Relaxed structures from a DFT study of the reaction Sn* + NbCl5(g) → [1 Nb in Sn's place, with 1 Cl adsorbed]* + SnCl4(g) at a top Sn atom (originally bonded to 5 O) on bare rutile SnO2(110)

They can include metastable forms and reference structures, such as a clean host or a free molecule. Learned potentials proposed many of the starting structures, and made any amorphous part.

A slab (ClNbO96Sn47), relaxed in r2SCAN+rVV10 with the first 72 atoms held:
145
Lattice="11.7086 0 0 4.0184 10.9974 0 0 0 32.5" pbc="T T F"
O 7.163 0.916 6
O 9.784 2.749 6
O 12.405 4.582 6
O 3.318 6.415 6
O 5.939 8.248 6
O 8.56 10.081 6
Sn 5.852 0 7.164
Sn 8.473 1.833 7.164
Sn 11.095 3.666 7.164
Sn 13.716 5.498 7.164
Sn 4.628 7.331 7.164
Sn 7.25 9.164 7.164
O 9.682 0.104 7.285
O 4.644 1.728 7.286
O 12.303 1.937 7.285
O 7.265 3.561 7.286
O 3.216 3.77 7.285
O 9.886 5.394 7.286
O 5.837 5.603 7.285
O 12.507 7.226 7.286
O 8.458 7.436 7.285
O 3.42 9.059 7.286
O 11.079 9.269 7.285
O 6.041 10.892 7.286
Sn 11.706 0 7.57
Sn 2.619 1.833 7.57
Sn 5.24 3.666 7.57
Sn 7.861 5.498 7.57
Sn 10.482 7.331 7.57
Sn 13.104 9.164 7.57
O 7.163 0.916 8.616
O 9.784 2.749 8.616
O 12.405 4.582 8.616
O 3.318 6.415 8.616
O 5.939 8.248 8.616
O 8.56 10.08 8.616
O 11.706 0 9.556
O 2.619 1.833 9.556
O 5.24 3.666 9.556
O 7.861 5.499 9.556
O 10.482 7.332 9.556
O 13.103 9.165 9.556
Sn 7.163 0.916 10.634
Sn 9.784 2.749 10.634
Sn 12.405 4.582 10.634
Sn 3.317 6.415 10.634
Sn 5.939 8.248 10.634
Sn 8.56 10.081 10.634
O 9.226 0.756 10.745
O 5.099 1.077 10.744
O 11.847 2.589 10.745
O 7.72 2.91 10.744
O 2.76 4.421 10.745
O 10.341 4.743 10.744
O 5.381 6.254 10.745
O 12.962 6.576 10.744
O 8.002 8.087 10.745
O 3.875 8.409 10.744
O 10.623 9.92 10.745
O 6.496 10.242 10.744
Sn 1.308 0.916 10.898
Sn 3.929 2.749 10.898
Sn 6.551 4.582 10.898
Sn 9.172 6.415 10.898
Sn 11.793 8.248 10.898
Sn 14.414 10.081 10.898
O 11.706 0 12.166
O 2.619 1.833 12.166
O 5.24 3.666 12.166
O 7.861 5.498 12.166
O 10.482 7.331 12.166
O 13.104 9.164 12.166
O 7.182 0.931 12.723
O 9.761 2.734 12.741
O 12.385 4.568 12.736
O 3.338 6.43 12.702
O 5.941 8.25 12.717
O 8.558 10.08 12.71
Sn 2.027 5.513 13.924
Sn 5.856 0.003 13.961
Sn 11.053 3.637 14
Sn 4.639 7.339 13.994
Sn 7.252 9.167 13.985
O 4.682 1.679 14.118
Sn 8.475 1.834 14.065
O 3.158 3.833 14.131
O 5.795 5.662 14.13
O 12.546 7.151 14.131
O 8.419 7.49 14.123
O 3.46 9.001 14.131
O 11.045 9.322 14.118
O 6.078 10.837 14.123
O 9.645 0.158 14.156
Sn 2.626 1.826 14.245
O 12.266 2.007 14.154
O 7.302 3.508 14.156
Sn 5.236 3.669 14.249
O 9.938 5.335 14.154
Sn 10.478 7.34 14.245
Sn 13.104 9.16 14.249
Sn 11.706 0.001 14.252
Sn 7.862 5.498 14.252
O 7.129 0.893 15.316
O 12.425 4.599 15.346
O 3.308 6.408 15.314
O 5.943 8.251 15.329
O 8.562 10.083 15.315
O 9.803 2.762 15.437
O 2.646 1.812 16.254
O 5.192 3.696 16.258
O 7.855 5.525 16.259
O 10.474 7.361 16.254
O 13.114 9.109 16.258
O 4.038 10.984 16.259
Nb 12.377 4.57 17.196
Sn 7.144 0.904 17.3
Sn 3.318 6.412 17.302
Sn 5.932 8.244 17.315
Sn 8.555 10.08 17.303
O 9.151 0.754 17.466
Sn 9.762 2.731 17.52
O 11.946 2.728 17.455
O 7.695 2.84 17.467
O 10.501 4.785 17.455
O 5.124 1.016 17.59
O 2.664 4.477 17.572
O 5.339 6.304 17.588
O 12.984 6.467 17.573
O 7.955 8.145 17.593
O 3.907 8.349 17.587
O 10.574 9.965 17.59
O 6.532 10.178 17.594
Sn 1.323 0.906 17.707
Sn 3.923 2.748 17.718
Sn 6.551 4.564 17.706
Sn 9.165 6.434 17.707
Sn 11.788 8.244 17.717
Sn 14.398 10.085 17.705
O 11.691 0.023 18.852
O 2.628 1.813 18.878
O 5.218 3.685 18.874
O 7.877 5.478 18.853
O 10.468 7.344 18.877
O 13.113 9.137 18.874
Cl 9.922 2.843 19.838

A slab (ClNbO96Sn47), relaxed in r2SCAN+rVV10 with the first 72 atoms held:
145
Lattice="11.7086 0 0 4.0184 10.9974 0 0 0 32.5" pbc="T T F"
O 7.163 0.916 6
O 9.784 2.749 6
O 12.405 4.582 6
O 3.318 6.415 6
O 5.939 8.248 6
O 8.56 10.081 6
Sn 5.852 0 7.164
Sn 8.473 1.833 7.164
Sn 11.095 3.666 7.164
Sn 13.716 5.498 7.164
Sn 4.628 7.331 7.164
Sn 7.25 9.164 7.164
O 9.682 0.104 7.285
O 4.644 1.728 7.286
O 12.303 1.937 7.285
O 7.265 3.561 7.286
O 3.216 3.77 7.285
O 9.886 5.394 7.286
O 5.837 5.603 7.285
O 12.507 7.226 7.286
O 8.458 7.436 7.285
O 3.42 9.059 7.286
O 11.079 9.269 7.285
O 6.041 10.892 7.286
Sn 11.706 0 7.57
Sn 2.619 1.833 7.57
Sn 5.24 3.666 7.57
Sn 7.861 5.498 7.57
Sn 10.482 7.331 7.57
Sn 13.104 9.164 7.57
O 7.163 0.916 8.616
O 9.784 2.749 8.616
O 12.405 4.582 8.616
O 3.318 6.415 8.616
O 5.939 8.248 8.616
O 8.56 10.08 8.616
O 11.706 0 9.556
O 2.619 1.833 9.556
O 5.24 3.666 9.556
O 7.861 5.499 9.556
O 10.482 7.332 9.556
O 13.103 9.165 9.556
Sn 7.163 0.916 10.634
Sn 9.784 2.749 10.634
Sn 12.405 4.582 10.634
Sn 3.317 6.415 10.634
Sn 5.939 8.248 10.634
Sn 8.56 10.081 10.634
O 9.226 0.756 10.745
O 5.099 1.077 10.744
O 11.847 2.589 10.745
O 7.72 2.91 10.744
O 2.76 4.421 10.745
O 10.341 4.743 10.744
O 5.381 6.254 10.745
O 12.962 6.576 10.744
O 8.002 8.087 10.745
O 3.875 8.409 10.744
O 10.623 9.92 10.745
O 6.496 10.242 10.744
Sn 1.308 0.916 10.898
Sn 3.929 2.749 10.898
Sn 6.551 4.582 10.898
Sn 9.172 6.415 10.898
Sn 11.793 8.248 10.898
Sn 14.414 10.081 10.898
O 11.706 0 12.166
O 2.619 1.833 12.166
O 5.24 3.666 12.166
O 7.861 5.498 12.166
O 10.482 7.331 12.166
O 13.104 9.164 12.166
O 7.164 0.908 12.711
O 9.828 2.757 12.73
O 3.295 6.376 12.73
O 5.946 8.244 12.711
O 8.563 10.077 12.721
O 12.412 4.572 12.771
Sn 8.48 1.837 13.953
Sn 4.622 7.327 13.953
Sn 7.25 9.158 13.987
Sn 9.876 10.994 13.987
O 9.635 0.156 14.146
O 4.694 1.672 14.111
O 7.304 3.507 14.101
Sn 11.126 3.675 14.088
Sn 13.696 5.472 14.088
O 5.804 5.665 14.146
O 8.415 7.488 14.142
O 3.456 9.004 14.101
O 11.045 9.328 14.142
O 6.076 10.825 14.111
Sn 2.634 1.811 14.22
O 12.278 1.977 14.187
Sn 5.252 3.669 14.221
O 3.187 3.807 14.186
O 9.937 5.344 14.167
O 12.537 7.162 14.167
Sn 15.718 10.987 14.221
Sn 7.87 5.492 14.251
Sn 10.481 7.333 14.256
Sn 13.107 9.154 14.251
O 7.141 0.943 15.328
O 9.718 2.763 15.309
O 3.327 6.481 15.309
O 5.922 8.277 15.328
O 8.551 10.094 15.333
O 12.46 4.504 15.513
O 2.715 1.696 16.232
O 5.299 3.646 16.231
O 4.015 10.935 16.231
O 7.873 5.467 16.272
O 10.444 7.386 16.268
O 13.129 9.143 16.272
Sn 7.116 0.939 17.314
Sn 9.657 2.856 17.279
Sn 3.261 6.571 17.279
Sn 5.934 8.3 17.314
Sn 8.576 10.057 17.316
O 11.66 2.578 17.357
O 2.834 4.595 17.358
O 10.453 4.684 17.546
O 12.979 6.45 17.546
Sn 1.236 0.925 17.576
O 9.144 0.866 17.58
Sn 3.946 2.82 17.576
O 7.662 2.877 17.637
O 5.306 6.37 17.58
O 7.94 8.144 17.584
O 3.925 8.452 17.637
O 10.592 9.998 17.584
O 5.065 1.029 17.699
Nb 12.621 4.273 17.667
Sn 6.511 4.649 17.73
Sn 9.216 6.382 17.712
Sn 11.81 8.195 17.712
Sn 14.365 10.141 17.73
O 6.553 10.257 17.699
O 2.111 2.559 18.489
O 11.694 0.088 18.852
O 5.162 3.707 18.852
O 7.871 5.501 18.88
O 10.428 7.409 18.885
O 13.098 9.157 18.88
Cl 12.318 4.706 19.9

A slab (ClNbO96Sn47), relaxed in r2SCAN+rVV10 with the first 72 atoms held:
145
Lattice="11.7086 0 0 4.0184 10.9974 0 0 0 32.5" pbc="T T F"
O 7.163 0.916 6
O 9.784 2.749 6
O 12.405 4.582 6
O 3.318 6.415 6
O 5.939 8.248 6
O 8.56 10.081 6
Sn 5.852 0 7.164
Sn 8.473 1.833 7.164
Sn 11.095 3.666 7.164
Sn 13.716 5.498 7.164
Sn 4.628 7.331 7.164
Sn 7.25 9.164 7.164
O 9.682 0.104 7.285
O 4.644 1.728 7.286
O 12.303 1.937 7.285
O 7.265 3.561 7.286
O 3.216 3.77 7.285
O 9.886 5.394 7.286
O 5.837 5.603 7.285
O 12.507 7.226 7.286
O 8.458 7.436 7.285
O 3.42 9.059 7.286
O 11.079 9.269 7.285
O 6.041 10.892 7.286
Sn 11.706 0 7.57
Sn 2.619 1.833 7.57
Sn 5.24 3.666 7.57
Sn 7.861 5.498 7.57
Sn 10.482 7.331 7.57
Sn 13.104 9.164 7.57
O 7.163 0.916 8.616
O 9.784 2.749 8.616
O 12.405 4.582 8.616
O 3.318 6.415 8.616
O 5.939 8.248 8.616
O 8.56 10.08 8.616
O 11.706 0 9.556
O 2.619 1.833 9.556
O 5.24 3.666 9.556
O 7.861 5.499 9.556
O 10.482 7.332 9.556
O 13.103 9.165 9.556
Sn 7.163 0.916 10.634
Sn 9.784 2.749 10.634
Sn 12.405 4.582 10.634
Sn 3.317 6.415 10.634
Sn 5.939 8.248 10.634
Sn 8.56 10.081 10.634
O 9.226 0.756 10.745
O 5.099 1.077 10.744
O 11.847 2.589 10.745
O 7.72 2.91 10.744
O 2.76 4.421 10.745
O 10.341 4.743 10.744
O 5.381 6.254 10.745
O 12.962 6.576 10.744
O 8.002 8.087 10.745
O 3.875 8.409 10.744
O 10.623 9.92 10.745
O 6.496 10.242 10.744
Sn 1.308 0.916 10.898
Sn 3.929 2.749 10.898
Sn 6.551 4.582 10.898
Sn 9.172 6.415 10.898
Sn 11.793 8.248 10.898
Sn 14.414 10.081 10.898
O 11.706 0 12.166
O 2.619 1.833 12.166
O 5.24 3.666 12.166
O 7.861 5.498 12.166
O 10.482 7.331 12.166
O 13.104 9.164 12.166
O 7.155 0.921 12.711
O 9.806 2.789 12.73
O 3.273 6.408 12.73
O 5.937 8.257 12.711
O 8.556 10.086 12.721
O 12.397 4.593 12.771
Sn 5.851 0.006 13.987
Sn 8.479 1.838 13.953
Sn 4.621 7.328 13.953
Sn 7.244 9.168 13.987
O 9.645 0.16 14.101
O 4.686 1.676 14.142
O 7.297 3.5 14.146
Sn 11.114 3.693 14.088
Sn 13.684 5.49 14.088
O 5.797 5.657 14.101
O 8.407 7.493 14.111
O 3.466 9.008 14.146
O 11.043 9.337 14.111
O 6.075 10.835 14.142
O 12.273 2.003 14.167
O 3.164 3.821 14.167
O 9.914 5.357 14.187
Sn 7.849 5.496 14.221
O 12.532 7.188 14.187
Sn 10.467 7.354 14.22
Sn 13.11 9.175 14.221
Sn 11.702 0.011 14.251
Sn 2.62 1.832 14.256
Sn 5.231 3.673 14.251
O 7.18 0.887 15.328
O 9.774 2.683 15.309
O 3.383 6.402 15.309
O 5.96 8.222 15.328
O 8.569 10.068 15.333
O 12.35 4.661 15.514
O 7.802 5.519 16.231
O 10.386 7.469 16.233
O 13.104 9.227 16.231
O 11.68 0.023 16.272
O 2.656 1.779 16.268
O 5.228 3.698 16.272
Sn 7.167 0.865 17.314
Sn 9.839 2.594 17.279
Sn 3.444 6.31 17.279
Sn 5.986 8.226 17.314
Sn 8.543 10.104 17.316
O 10.266 4.57 17.357
O 13.15 6.587 17.358
O 11.831 2.715 17.545
O 2.647 4.481 17.545
O 9.176 0.713 17.637
O 5.161 1.021 17.584
O 7.794 2.795 17.58
O 5.439 6.288 17.637
Sn 9.155 6.344 17.576
Sn 11.865 8.239 17.576
O 3.958 8.299 17.58
O 6.527 10.164 17.584
Sn 1.291 0.97 17.712
Sn 3.885 2.783 17.712
Sn 6.59 4.516 17.73
Nb 12.188 4.892 17.666
O 8.036 8.136 17.699
O 10.567 9.905 17.699
Sn 14.463 10.021 17.73
O 10.99 6.606 18.489
O 0.003 0.008 18.88
O 2.673 1.756 18.885
O 5.23 3.664 18.88
O 7.939 5.457 18.852
O 13.116 9.077 18.852
Cl 12.491 4.458 19.9

A slab (ClNbO96Sn47), relaxed in r2SCAN+rVV10 with the first 72 atoms held:
145
Lattice="11.7086 0 0 4.0184 10.9974 0 0 0 32.5" pbc="T T F"
O 7.163 0.916 6
O 9.784 2.749 6
O 12.405 4.582 6
O 3.318 6.415 6
O 5.939 8.248 6
O 8.56 10.081 6
Sn 5.852 0 7.164
Sn 8.473 1.833 7.164
Sn 11.095 3.666 7.164
Sn 13.716 5.498 7.164
Sn 4.628 7.331 7.164
Sn 7.25 9.164 7.164
O 9.682 0.104 7.285
O 4.644 1.728 7.286
O 12.303 1.937 7.285
O 7.265 3.561 7.286
O 3.216 3.77 7.285
O 9.886 5.394 7.286
O 5.837 5.603 7.285
O 12.507 7.226 7.286
O 8.458 7.436 7.285
O 3.42 9.059 7.286
O 11.079 9.269 7.285
O 6.041 10.892 7.286
Sn 11.706 0 7.57
Sn 2.619 1.833 7.57
Sn 5.24 3.666 7.57
Sn 7.861 5.498 7.57
Sn 10.482 7.331 7.57
Sn 13.104 9.164 7.57
O 7.163 0.916 8.616
O 9.784 2.749 8.616
O 12.405 4.582 8.616
O 3.318 6.415 8.616
O 5.939 8.248 8.616
O 8.56 10.08 8.616
O 11.706 0 9.556
O 2.619 1.833 9.556
O 5.24 3.666 9.556
O 7.861 5.499 9.556
O 10.482 7.332 9.556
O 13.103 9.165 9.556
Sn 7.163 0.916 10.634
Sn 9.784 2.749 10.634
Sn 12.405 4.582 10.634
Sn 3.317 6.415 10.634
Sn 5.939 8.248 10.634
Sn 8.56 10.081 10.634
O 9.226 0.756 10.745
O 5.099 1.077 10.744
O 11.847 2.589 10.745
O 7.72 2.91 10.744
O 2.76 4.421 10.745
O 10.341 4.743 10.744
O 5.381 6.254 10.745
O 12.962 6.576 10.744
O 8.002 8.087 10.745
O 3.875 8.409 10.744
O 10.623 9.92 10.745
O 6.496 10.242 10.744
Sn 1.308 0.916 10.898
Sn 3.929 2.749 10.898
Sn 6.551 4.582 10.898
Sn 9.172 6.415 10.898
Sn 11.793 8.248 10.898
Sn 14.414 10.081 10.898
O 11.706 0 12.166
O 2.619 1.833 12.166
O 5.24 3.666 12.166
O 7.861 5.498 12.166
O 10.482 7.331 12.166
O 13.104 9.164 12.166
O 7.146 0.921 12.714
O 9.769 2.774 12.708
O 3.303 6.437 12.747
O 5.915 8.248 12.722
O 8.553 10.092 12.715
O 12.416 4.615 12.773
Sn 5.843 0.005 13.991
Sn 8.46 1.828 13.972
Sn 11.079 3.676 13.986
Sn 4.625 7.327 14.048
Sn 7.239 9.169 13.967
O 9.641 0.165 14.076
O 4.679 1.68 14.141
O 12.269 2.027 14.139
Sn 2.032 5.532 14.072
O 5.802 5.653 14.099
O 8.415 7.493 14.097
O 11.039 9.332 14.103
O 6.066 10.844 14.144
O 7.296 3.498 14.154
O 3.147 3.824 14.161
O 9.921 5.35 14.165
Sn 7.849 5.5 14.223
O 12.536 7.184 14.189
Sn 10.464 7.357 14.218
O 3.465 9.017 14.182
Sn 13.108 9.181 14.227
Sn 11.696 0.024 14.255
Sn 2.617 1.831 14.252
Sn 5.223 3.679 14.254
O 7.172 0.878 15.334
O 9.802 2.668 15.291
O 6.003 8.24 15.323
O 8.565 10.067 15.327
O 12.309 4.663 15.445
O 3.404 6.348 15.411
O 7.819 5.521 16.225
O 10.394 7.444 16.239
O 13.068 9.29 16.226
O 11.647 0.131 16.273
O 2.621 1.807 16.267
O 5.196 3.684 16.267
O 13.115 6.619 17.131
Sn 7.159 0.871 17.324
Sn 9.834 2.599 17.275
O 10.251 4.562 17.262
Nb 12.21 4.909 17.337
Sn 5.998 8.236 17.311
Sn 8.545 10.105 17.316
O 3.987 8.391 17.438
O 7.776 2.808 17.549
O 5.465 6.31 17.526
Sn 3.407 6.37 17.521
O 5.151 1.026 17.583
O 2.433 4.425 17.572
Sn 9.169 6.328 17.592
Sn 11.872 8.231 17.573
O 6.533 10.18 17.576
O 9.168 0.732 17.66
Sn 1.286 0.987 17.733
Sn 3.857 2.793 17.708
O 11.833 2.794 17.682
Sn 6.569 4.545 17.708
O 8.055 8.137 17.708
O 10.564 9.902 17.701
Sn 14.466 10.036 17.72
O 11.067 6.508 18.46
O 5.186 3.711 18.85
O 7.949 5.434 18.849
O 13.119 9.078 18.832
O 11.693 0.04 18.883
O 2.675 1.757 18.899
Cl 3.195 6.407 19.852

A slab (ClNbO96Sn47), relaxed in r2SCAN+rVV10 with the first 72 atoms held:
145
Lattice="11.7086 0 0 4.0184 10.9974 0 0 0 32.5" pbc="T T F"
O 7.163 0.916 6
O 9.784 2.749 6
O 12.405 4.582 6
O 3.318 6.415 6
O 5.939 8.248 6
O 8.56 10.081 6
Sn 5.852 0 7.164
Sn 8.473 1.833 7.164
Sn 11.095 3.666 7.164
Sn 13.716 5.498 7.164
Sn 4.628 7.331 7.164
Sn 7.25 9.164 7.164
O 9.682 0.104 7.285
O 4.644 1.728 7.286
O 12.303 1.937 7.285
O 7.265 3.561 7.286
O 3.216 3.77 7.285
O 9.886 5.394 7.286
O 5.837 5.603 7.285
O 12.507 7.226 7.286
O 8.458 7.436 7.285
O 3.42 9.059 7.286
O 11.079 9.269 7.285
O 6.041 10.892 7.286
Sn 11.706 0 7.57
Sn 2.619 1.833 7.57
Sn 5.24 3.666 7.57
Sn 7.861 5.498 7.57
Sn 10.482 7.331 7.57
Sn 13.104 9.164 7.57
O 7.163 0.916 8.616
O 9.784 2.749 8.616
O 12.405 4.582 8.616
O 3.318 6.415 8.616
O 5.939 8.248 8.616
O 8.56 10.08 8.616
O 11.706 0 9.556
O 2.619 1.833 9.556
O 5.24 3.666 9.556
O 7.861 5.499 9.556
O 10.482 7.332 9.556
O 13.103 9.165 9.556
Sn 7.163 0.916 10.634
Sn 9.784 2.749 10.634
Sn 12.405 4.582 10.634
Sn 3.317 6.415 10.634
Sn 5.939 8.248 10.634
Sn 8.56 10.081 10.634
O 9.226 0.756 10.745
O 5.099 1.077 10.744
O 11.847 2.589 10.745
O 7.72 2.91 10.744
O 2.76 4.421 10.745
O 10.341 4.743 10.744
O 5.381 6.254 10.745
O 12.962 6.576 10.744
O 8.002 8.087 10.745
O 3.875 8.409 10.744
O 10.623 9.92 10.745
O 6.496 10.242 10.744
Sn 1.308 0.916 10.898
Sn 3.929 2.749 10.898
Sn 6.551 4.582 10.898
Sn 9.172 6.415 10.898
Sn 11.793 8.248 10.898
Sn 14.414 10.081 10.898
O 11.706 0 12.166
O 2.619 1.833 12.166
O 5.24 3.666 12.166
O 7.861 5.498 12.166
O 10.482 7.331 12.166
O 13.104 9.164 12.166
O 7.175 0.899 12.717
O 9.823 2.776 12.735
O 12.401 4.588 12.726
O 3.279 6.387 12.735
O 5.951 8.23 12.717
O 8.571 10.065 12.722
Sn 5.858 0 13.987
Sn 8.489 1.843 13.961
Sn 4.613 7.32 13.961
Sn 7.247 9.159 13.987
O 9.642 0.159 14.139
O 4.693 1.665 14.121
O 7.298 3.503 14.107
Sn 11.144 3.688 14.088
Sn 13.677 5.46 14.088
O 5.799 5.66 14.139
O 3.463 9.008 14.107
O 6.083 10.824 14.121
Sn 2.627 1.821 14.234
O 12.278 1.967 14.169
Sn 5.245 3.662 14.23
O 3.196 3.804 14.169
O 9.92 5.361 14.197
Sn 7.858 5.489 14.226
O 12.526 7.184 14.197
O 8.427 7.493 14.19
Sn 13.114 9.164 14.226
O 11.036 9.318 14.19
Sn 4.018 10.992 14.23
Sn 10.486 7.327 14.27
O 7.15 0.931 15.332
O 9.733 2.759 15.315
O 3.325 6.466 15.315
O 5.93 8.265 15.332
O 8.554 10.089 15.329
O 12.435 4.539 15.417
O 5.274 3.642 16.249
O 7.824 5.449 16.244
O 13.164 9.182 16.244
O 4.027 10.957 16.249
O 2.705 1.709 16.254
O 10.45 7.377 16.386
Sn 7.131 0.926 17.318
Sn 9.691 2.826 17.289
Sn 3.277 6.528 17.289
Sn 5.941 8.281 17.318
Sn 8.571 10.064 17.302
O 11.647 2.559 17.5
O 2.857 4.599 17.5
O 9.15 0.839 17.592
Sn 1.249 0.944 17.624
Sn 3.924 2.814 17.624
O 7.685 2.866 17.621
O 10.401 4.694 17.583
Sn 9.127 6.303 17.61
O 5.329 6.354 17.592
O 12.988 6.502 17.583
O 7.976 8.123 17.58
Sn 11.914 8.251 17.61
O 3.928 8.426 17.621
O 10.599 9.957 17.58
O 5.089 1.008 17.693
Sn 6.484 4.601 17.74
O 6.564 10.227 17.693
Sn 14.419 10.15 17.74
Nb 12.599 4.304 17.941
O 2.181 2.46 18.617
O 0.046 0.018 18.889
O 5.207 3.627 18.889
O 7.831 5.511 18.869
O 13.102 9.197 18.869
Cl 10.443 7.388 19.456
O 12.373 4.626 19.58
